Relaxed crystal structures

In4SnSe8 (R3m), relaxed in HSEsol:
{"group": "R3m", "cell": {"a": 7.86, "c": 19.23}, "sites": [["In", "3a", 0, 0, 0], ["In", "9b", 0.1519, 0.8481, 0.4666], ["Sn", "3a", 0, 0, 0.6203], ["Se", "3a", 0, 0, 0.3812], ["Se", "3a", 0, 0, 0.8661], ["Se", "9b", 0.1541, 0.8459, 0.7159], ["Se", "9b", 0.1688, 0.8312, 0.2166]]}

Ga4SnSe8 (R3m), relaxed in HSEsol:
{"group": "R3m", "cell": {"a": 7.471, "c": 18.494}, "sites": [["Ga", "3a", 0, 0, 0], ["Ga", "9b", 0.1486, 0.8514, 0.4693], ["Sn", "3a", 0, 0, 0.6243], ["Se", "3a", 0, 0, 0.3853], ["Se", "3a", 0, 0, 0.868], ["Se", "9b", 0.1597, 0.8403, 0.7198], ["Se", "9b", 0.1655, 0.8345, 0.2122]]}

In4GeSe8 (R3m), relaxed in HSEsol:
{"group": "R3m", "cell": {"a": 7.831, "c": 18.91}, "sites": [["In", "3a", 0, 0, 0], ["In", "9b", 0.1538, 0.8462, 0.4625], ["Ge", "3a", 0, 0, 0.6115], ["Se", "3a", 0, 0, 0.3774], ["Se", "3a", 0, 0, 0.8642], ["Se", "9b", 0.1508, 0.8492, 0.7104], ["Se", "9b", 0.1746, 0.8254, 0.2183]]}

In4SnS8 (R3m), relaxed in HSEsol:
{"group": "R3m", "cell": {"a": 7.508, "c": 18.373}, "sites": [["In", "3a", 0, 0, 0], ["In", "9b", 0.1539, 0.8461, 0.4658], ["Sn", "3a", 0, 0, 0.6205], ["S", "3a", 0, 0, 0.3829], ["S", "3a", 0, 0, 0.8666], ["S", "9b", 0.154, 0.846, 0.7147], ["S", "9b", 0.1712, 0.8288, 0.2161]]}

In4SnTe8 (R3m), relaxed in HSEsol:
{"group": "R3m", "cell": {"a": 8.463, "c": 20.678}, "sites": [["In", "3a", 0, 0, 0], ["In", "9b", 0.1501, 0.8499, 0.4672], ["Sn", "3a", 0, 0, 0.6203], ["Te", "3a", 0, 0, 0.3796], ["Te", "3a", 0, 0, 0.8655], ["Te", "9b", 0.1546, 0.8454, 0.7166], ["Te", "9b", 0.1662, 0.8338, 0.2164]]}

Ga4SnS8 (R3m), relaxed in HSEsol:
{"group": "R3m", "cell": {"a": 7.085, "c": 17.588}, "sites": [["Ga", "3a", 0, 0, 0], ["Ga", "9b", 0.1505, 0.8495, 0.4679], ["Sn", "3a", 0, 0, 0.6236], ["S", "3a", 0, 0, 0.3859], ["S", "3a", 0, 0, 0.8689], ["S", "9b", 0.1596, 0.8404, 0.7188], ["S", "9b", 0.167, 0.833, 0.2109]]}

Al4SnS8 (R3m), relaxed in HSEsol:
{"group": "R3m", "cell": {"a": 7, "c": 17.437}, "sites": [["Al", "3a", 0, 0, 0], ["Al", "9b", 0.1516, 0.8484, 0.4649], ["Sn", "3a", 0, 0, 0.62], ["S", "3a", 0, 0, 0.3838], ["S", "3a", 0, 0, 0.8688], ["S", "9b", 0.1593, 0.8407, 0.7188], ["S", "9b", 0.1663, 0.8337, 0.2075]]}
